Relaxed structures from a DFT study of a C dangling bond (backed by three Si) near the interface of Al2O3 on 4H-SiC(0001)

They can include metastable forms and reference structures, such as a clean host or a free molecule. Learned potentials proposed many of the starting structures, and made any amorphous part.

A periodic cell (Al100C150H7O162Si150, net moment 1 μB), relaxed in HSE06:
569
Lattice="10.6706 11.0892 0 -11.5242 11.0892 0 0.2194 0.2714 24.2736" pbc="T T T"
C -3.353 11.878 0.12
C 7.739 11.877 0.128
C -0.784 3.075 0.227
C -3.794 3.738 0.218
C -4.623 6.647 0.229
C 0.426 8.2 0.21
C -5.523 9.615 0.18
C 5.575 9.619 0.188
C -1.208 14.164 0.226
C -4.217 14.831 0.216
C -7.253 15.524 0.184
C 3.845 15.519 0.183
C -5.049 17.738 0.231
C -0.001 19.289 0.211
C 0.045 0.081 0.293
C -7.678 7.509 0.282
C 3.419 7.51 0.284
C -2.429 8.904 0.255
C -8.521 10.469 0.276
C 2.578 10.472 0.276
C -0.379 11.171 0.291
C 4.737 12.599 0.323
C -2.857 19.993 0.258
C 2.201 2.331 0.37
C 1.28 5.228 0.369
C -1.647 5.971 0.432
C -6.356 12.606 0.45
C 1.778 13.418 0.374
C 0.854 16.317 0.369
C -2.073 17.061 0.432
Si -2.502 2.512 0.797
Si -6.369 6.183 0.773
Si 4.729 6.187 0.775
Si -4.213 8.391 0.795
Si 6.884 8.394 0.798
Si -5.043 11.34 0.786
Si 6.048 11.346 0.81
Si -2.927 13.602 0.795
Si -5.923 14.366 0.843
Si 0.446 1.832 0.886
Si -3.376 5.44 0.908
Si 1.693 7.008 0.871
Si -7.187 9.203 0.908
Si 3.911 9.203 0.909
Si -10.235 9.89 0.889
Si 0.865 9.891 0.887
Si -2.105 10.672 0.857
Si 8.99 10.672 0.862
Si 0.023 12.921 0.886
Si 5.171 14.351 0.851
Si -3.801 16.532 0.909
Si 1.266 18.097 0.871
Si 2.625 4.048 1.004
Si -1.193 7.692 0.992
Si -8.06 12.151 0.989
Si 3.053 12.153 0.99
Si 2.199 15.136 1.005
Si -1.62 18.782 0.993
Si -0.401 4.733 1.058
Si -0.827 15.822 1.058
C -2.507 2.515 2.728
C -6.37 6.219 2.709
C 4.727 6.221 2.711
C -4.199 8.432 2.714
C 6.898 8.432 2.718
C -5.065 11.38 2.724
C 6.034 11.38 2.729
C -2.933 13.604 2.725
C 0.481 1.797 2.78
C 2.609 4.02 2.85
C -3.373 5.465 2.792
C 1.742 6.962 2.777
C -1.224 7.7 2.845
C -7.215 9.2 2.78
C 3.882 9.2 2.782
C -10.192 9.918 2.78
C 0.907 9.919 2.778
C -2.082 10.661 2.755
C 9.014 10.661 2.759
C -8.068 12.141 2.838
C 3.038 12.142 2.832
C 0.056 12.886 2.78
C -5.929 14.358 2.759
C 5.168 14.353 2.755
C -3.799 16.555 2.793
C 1.315 18.051 2.777
C -1.651 18.789 2.847
C -0.388 4.735 2.888
C 2.182 15.109 2.851
C -0.814 15.824 2.888
Si -1.238 1.297 3.396
Si -2.109 4.228 3.434
Si -5.087 4.99 3.39
Si 3.039 5.754 3.418
Si -2.945 7.198 3.408
Si -5.92 7.942 3.359
Si 5.178 7.944 3.361
Si -8.919 8.685 3.413
Si 2.179 8.685 3.413
Si -0.805 9.435 3.418
Si -3.788 10.155 3.375
Si 7.308 10.156 3.38
Si -6.763 10.906 3.413
Si 4.336 10.905 3.417
Si -9.783 11.64 3.424
Si 1.321 11.641 3.42
Si -1.663 12.386 3.394
Si -4.64 13.112 3.364
Si 6.457 13.111 3.368
Si -7.62 13.873 3.436
Si 3.478 13.873 3.437
Si -2.536 15.317 3.434
Si -5.513 16.085 3.393
Si 2.612 16.843 3.417
Si -3.371 18.288 3.41
Si -1.233 20.524 3.42
Si 0.902 3.505 3.463
Si 0.053 6.472 3.463
Si 0.476 14.594 3.463
Si -0.374 17.562 3.463
C -1.233 1.297 5.295
C 0.907 3.505 5.337
C -2.096 4.24 5.319
C 3.039 5.739 5.309
C 0.053 6.468 5.337
C -2.945 7.206 5.299
C -5.925 7.945 5.269
C 5.172 7.945 5.271
C -8.914 8.683 5.305
C 2.184 8.683 5.305
C -0.803 9.435 5.305
C -3.792 10.158 5.276
C 7.305 10.158 5.279
C -6.776 10.903 5.299
C 4.322 10.903 5.302
C -9.772 11.64 5.31
C 1.328 11.64 5.307
C -1.659 12.386 5.293
C -4.647 13.115 5.273
C 6.45 13.115 5.275
C -7.627 13.863 5.318
C 3.47 13.863 5.319
C 0.48 14.594 5.336
C -2.523 15.33 5.319
C -5.509 16.083 5.289
C 5.588 16.082 5.288
C 2.613 16.828 5.309
C -0.374 17.557 5.337
C -3.371 18.295 5.3
C -1.231 20.524 5.307
Si 0.474 1.78 5.938
Si 2.616 4.009 5.938
Si -0.383 4.738 5.945
Si -3.374 5.483 5.923
Si -6.351 6.227 5.923
Si 4.746 6.228 5.925
Si 1.76 6.961 5.946
Si -1.236 7.707 5.927
Si -4.224 8.438 5.916
Si 6.873 8.438 5.918
Si -7.203 9.176 5.92
Si 3.894 9.176 5.922
Si 0.905 9.914 5.931
Si -2.09 10.661 5.917
Si 9.007 10.661 5.919
Si -5.069 11.39 5.911
Si 6.029 11.39 5.914
Si -8.06 12.134 5.925
Si 3.038 12.134 5.926
Si 0.048 12.868 5.937
Si -2.949 13.607 5.926
Si 8.148 13.607 5.927
Si -5.915 14.356 5.918
Si 5.182 14.356 5.919
Si 2.189 15.098 5.938
Si -0.809 15.827 5.945
Si -3.8 16.572 5.924
Si 1.333 18.05 5.946
Si -1.663 18.796 5.928
Si 0.478 21.002 5.933
C 0.48 1.778 7.82
C 2.616 4.005 7.823
C -0.38 4.737 7.826
C -3.363 5.489 7.804
C 4.748 6.227 7.813
C 1.759 6.952 7.828
C -1.234 7.709 7.803
C -4.227 8.439 7.803
C 6.87 8.439 7.804
C -7.208 9.177 7.815
C 3.889 9.177 7.816
C 0.909 9.906 7.814
C -2.092 10.662 7.801
C 9.006 10.662 7.803
C -5.078 11.387 7.796
C 6.019 11.387 7.798
C -8.06 12.135 7.807
C 3.037 12.136 7.808
C 0.054 12.867 7.819
C -2.953 13.609 7.813
C 8.144 13.609 7.815
C -5.912 14.36 7.805
C 5.185 14.361 7.806
C 2.189 15.094 7.823
C -0.807 15.826 7.826
C -3.789 16.578 7.804
C 4.321 17.316 7.812
C 1.332 18.041 7.828
C -1.661 18.798 7.804
C 0.482 20.995 7.815
Si -0.815 3.004 8.435
Si -1.659 5.99 8.442
Si 0.473 8.18 8.449
Si -2.522 8.935 8.435
Si 8.576 8.935 8.436
Si -0.375 11.134 8.432
Si -3.385 11.881 8.437
Si 7.713 11.881 8.438
Si -6.347 12.632 8.421
Si 4.75 12.632 8.422
Si -9.332 13.368 8.446
Si 1.766 13.368 8.446
Si -1.242 14.093 8.434
Si -7.196 15.588 8.438
Si 3.901 15.588 8.438
Si -2.086 17.079 8.443
Si 0.046 19.269 8.45
Si -0.802 22.223 8.433
Si 1.329 5.226 8.46
Si -4.639 6.713 8.451
Si 3.464 7.453 8.454
Si -5.502 9.665 8.455
Si 5.596 9.665 8.457
Si -8.487 10.416 8.45
Si 2.61 10.416 8.45
Si -4.211 14.869 8.454
Si 6.886 14.87 8.454
Si 0.902 16.315 8.46
Si -5.065 17.802 8.452
Si 3.038 18.542 8.453
C -0.828 2.989 10.313
C -1.642 6.006 10.313
C -4.633 6.709 10.334
C 3.454 7.448 10.349
C 0.482 8.167 10.342
C -2.527 8.942 10.311
C 8.571 8.942 10.313
C -0.37 11.12 10.314
C -3.408 11.875 10.332
C 7.69 11.875 10.334
C -6.347 12.645 10.292
C 4.75 12.645 10.293
C -1.255 14.078 10.312
C -7.195 15.581 10.331
C 3.903 15.581 10.332
C -2.068 17.095 10.313
C -5.06 17.797 10.335
C 3.027 18.537 10.349
C 0.055 19.256 10.342
C -0.797 22.209 10.315
C 1.327 5.208 10.366
C -5.513 9.658 10.36
C 5.584 9.658 10.361
C -8.488 10.429 10.355
C 2.609 10.43 10.355
C -9.326 13.374 10.355
C 1.771 13.374 10.355
C -4.2 14.892 10.369
C 6.897 14.893 10.369
C 0.9 16.297 10.365
Si 0.474 1.765 10.896
Si 2.627 4.008 10.944
Si -0.413 4.729 10.938
Si 4.763 6.224 10.939
Si 0.906 9.885 10.948
Si -2.1 10.66 10.901
Si 8.997 10.66 10.902
Si 0.046 12.854 10.896
Si -2.97 13.596 10.895
Si 8.128 13.596 10.895
Si -5.899 14.359 10.915
Si 5.198 14.36 10.916
Si 2.201 15.097 10.944
Si -0.839 15.817 10.938
Si 4.336 17.314 10.938
Si 0.48 20.974 10.949
Si -3.313 5.551 11.031
Si 1.751 6.925 10.964
Si -1.242 7.728 10.955
Si -4.224 8.426 10.992
Si 6.873 8.425 10.993
Si -7.221 9.17 10.953
Si 3.876 9.17 10.953
Si -5.123 11.386 10.975
Si 5.975 11.387 10.975
Si -8.034 12.16 10.956
Si 3.063 12.16 10.956
Si -3.739 16.639 11.031
Si 1.325 18.014 10.964
Si -1.669 18.817 10.956
H 0.498 1.718 12.371
H 4.734 6.196 12.43
H 0.071 12.807 12.37
H 4.308 17.287 12.429
O -0.53 4.66 12.52
O -2.022 10.739 12.534
O 9.076 10.738 12.535
O -0.956 15.749 12.519
O 2.789 4.024 12.625
O 1.835 6.879 12.626
O -1.352 7.905 12.608
O -4.187 8.294 12.589
O 6.911 8.292 12.59
O -7.344 9.262 12.604
O 3.753 9.263 12.604
O 0.887 9.686 12.592
O -5.35 11.436 12.604
O 5.747 11.438 12.605
O -7.887 12.255 12.633
O 3.21 12.255 12.633
O -3.086 13.532 12.557
O 8.012 13.533 12.558
O -5.904 14.286 12.588
O 5.193 14.286 12.588
O 2.362 15.112 12.625
O 1.409 17.968 12.626
O -1.778 18.994 12.608
O 0.461 20.773 12.592
O -3.105 5.724 12.657
O -3.53 16.811 12.658
Al -2.987 7.432 13.547
Al -6.854 10.834 13.47
Al 4.244 10.834 13.47
Al -7.488 14.006 13.548
Al 3.609 14.006 13.548
Al -3.413 18.52 13.549
Al -1.73 4.088 13.663
Al 2.012 8.491 13.667
Al -0.936 9.439 13.681
Al -1.961 12.131 13.746
Al 9.137 12.13 13.747
Al -4.614 13.454 13.749
Al 6.483 13.453 13.748
Al -2.158 15.18 13.662
Al 1.584 19.579 13.668
Al -1.362 20.526 13.682
Al 2.556 5.419 13.932
Al 2.128 16.507 13.931
O -0.765 2.608 14.135
O -1.194 13.699 14.134
O -0.628 11.115 14.41
O 10.471 11.114 14.41
O -3.351 3.774 14.582
O -2.4 8.907 14.611
O -8.379 10.137 14.595
O 2.719 10.138 14.595
O -3.567 12.118 14.599
O 7.531 12.118 14.599
O -6.378 13.053 14.634
O 4.719 13.051 14.634
O -3.779 14.864 14.582
O -2.826 19.995 14.612
O 3.937 4.395 14.728
O 2.874 7.081 14.722
O 3.51 15.483 14.727
O 2.447 18.17 14.722
O 0.478 8.785 14.771
O 0.051 19.873 14.772
Al -10.015 11.032 14.876
Al 1.082 11.031 14.875
O -9.507 12.745 14.891
O 1.589 12.745 14.891
O 1.27 4.539 14.956
O 0.842 15.629 14.956
Al 0.707 2.789 15.061
O -1.322 5.208 15.054
O -5.957 10.484 15.14
O 5.142 10.483 15.14
Al 0.279 13.877 15.061
O -1.75 16.299 15.054
O -3.456 6.819 15.235
O -3.885 17.908 15.236
Al -3.129 5.138 15.718
Al -3.557 16.226 15.719
Al -4.414 11.187 15.779
Al 6.684 11.186 15.778
Al 0.147 5.479 15.979
Al -0.28 16.569 15.978
Al -7.283 9.62 16.064
Al 3.815 9.619 16.064
Al -2.944 8.384 16.216
Al -6.783 12.462 16.237
Al 4.315 12.462 16.238
Al -3.371 19.472 16.217
Al -7.083 15.475 16.416
Al 4.014 15.476 16.415
Al 2.836 7.162 16.48
Al 2.409 18.251 16.48
O -0.141 2.39 16.641
O 0.969 6.891 16.611
Al 0.373 8.62 16.597
O -10.52 10.671 16.626
O 0.578 10.669 16.625
O -0.569 13.478 16.641
O 0.543 17.979 16.612
Al -0.054 19.708 16.598
O -6.573 8.011 16.823
O 4.524 8.01 16.824
O -8.794 8.882 16.844
O 2.304 8.881 16.843
O -5.298 15.46 16.763
O 5.8 15.461 16.759
O -3.733 10.015 16.893
O 7.365 10.015 16.893
O -5.126 12.472 16.894
O 5.974 12.473 16.892
O -7.631 11.123 17.027
O 3.467 11.122 17.026
O -7.477 13.856 17.133
O 3.621 13.857 17.132
O -1.391 8.461 17.151
O -1.819 19.55 17.151
O -2.208 5.067 17.318
O 3.25 5.532 17.262
O -2.636 16.157 17.318
O 2.823 16.622 17.261
Al 0.233 0.944 17.57
O 0.351 4.702 17.637
Al -0.194 12.031 17.567
O -0.078 15.791 17.635
O -3.808 7.449 17.71
Al -4.679 14.034 17.702
Al 6.423 14.037 17.696
O -4.235 18.538 17.711
Al -1.056 3.568 17.757
Al -1.486 14.657 17.755
Al -9.18 10.437 17.858
Al 1.918 10.435 17.858
O -2.996 13.719 18.095
O 8.105 13.72 18.097
Al -5.47 7.784 18.199
Al 5.627 7.783 18.201
Al 1.884 5.16 18.417
Al -2.461 6.478 18.36
O -9.681 12.179 18.387
O 1.416 12.178 18.385
Al 1.454 16.251 18.413
Al -2.888 17.566 18.36
O -1.443 11.226 18.543
O 9.654 11.225 18.544
O 0.581 9.062 18.629
Al -8.246 13.192 18.575
Al 2.85 13.193 18.574
O 0.153 20.151 18.629
Al -3.969 10.312 18.681
Al 7.128 10.312 18.681
O -5.549 9.482 18.889
O 5.549 9.481 18.89
Al -1.199 9.067 18.976
Al -1.627 20.156 18.976
O -0.459 2.612 19.239
O 2.378 3.547 19.206
O -0.893 13.706 19.239
O 1.948 14.636 19.202
O -8.393 9.98 19.343
O 2.705 9.978 19.343
O -1.282 7.238 19.42
Al -2.376 12.548 19.402
Al 8.724 12.547 19.403
O -5.366 14.547 19.369
O 5.735 14.549 19.363
O -1.71 18.327 19.421
O -5.739 6.46 19.514
O 5.358 6.46 19.515
O -6.928 12.277 19.493
O 4.172 12.273 19.484
O -2.904 9.303 19.614
O 8.193 9.305 19.616
O -4.151 11.897 19.55
O 6.945 11.899 19.55
O 1.698 6.424 19.685
Al -6.788 10.467 19.675
Al 4.31 10.464 19.675
O 1.268 17.515 19.682
O -2.968 5.514 19.767
Al 1.78 8.417 19.844
O -3.396 16.603 19.767
Al 1.352 19.507 19.842
Al -4.624 5.117 19.947
Al -5.052 16.205 19.948
Al 1.016 2.83 20.125
Al 0.584 13.924 20.12
Al -5.612 13.143 20.475
Al 5.49 13.14 20.457
O -7.729 8.115 20.624
O 3.368 8.114 20.628
Al -1.669 6.293 20.925
Al -2.097 17.382 20.926
O -0.891 9.695 20.968
O -1.318 20.785 20.971
Al -6.671 6.884 21.06
Al 4.427 6.882 21.063
O -9.999 12.454 21.061
O 1.09 12.456 21.054
O 0.68 4.174 21.2
O -1.908 12.242 21.203
O 9.19 12.243 21.206
O 0.254 15.265 21.2
Al 1.509 5.805 21.43
Al -2.583 9.188 21.413
Al 8.514 9.189 21.415
O -6.594 10.316 21.438
O 4.507 10.316 21.44
Al 1.078 16.898 21.428
O 1.367 9.097 21.527
Al -0.372 11.349 21.501
Al 10.73 11.35 21.503
O 0.939 20.183 21.526
O 3.427 5.46 21.613
O -7.088 13.633 21.639
O 3.993 13.641 21.614
O 2.996 16.555 21.609
O -0.073 6.844 21.732
O -2.818 7.4 21.715
O -0.501 17.934 21.733
O -3.246 18.489 21.715
O -4.652 5.145 21.784
O -4.311 13.431 21.791
O 6.778 13.428 21.793
O -5.079 16.235 21.786
O -5.373 7.87 21.857
O 5.724 7.87 21.861
O -1.852 4.697 22.019
Al -8.073 9.324 22.049
O -3.836 10.356 21.971
O 7.262 10.357 21.974
O -2.278 15.788 22.019
Al 3.025 9.325 22.05
Al -8.522 12.53 22.146
Al 2.557 12.53 22.138
Al -3.27 12.03 22.379
Al 7.83 12.029 22.384
Al -3.441 3.957 22.524
Al -0.012 8.528 22.529
Al -5.353 9.59 22.49
Al 5.746 9.59 22.496
Al -3.867 15.046 22.523
Al -0.44 19.619 22.529
Al -4.214 6.783 22.573
Al -7.572 15.144 22.632
Al 3.514 15.151 22.626
Al -4.64 17.872 22.575
Al -0.259 4.217 22.742
Al -0.686 15.307 22.742
O -7.566 8.056 23.146
O 3.531 8.058 23.149
O -1.743 9.143 23.132
O -8.339 10.957 23.052
O 2.761 10.962 23.05
O -2.172 20.23 23.134
O 2.604 2.818 23.19
O 1.221 5.266 23.231
O -11.147 11.427 23.155
O -0.041 11.434 23.152
O 2.183 13.903 23.194
O 0.798 16.354 23.23
H 4.931 12.866 23.503
H -1.376 6.289 23.617
H -1.802 17.379 23.618
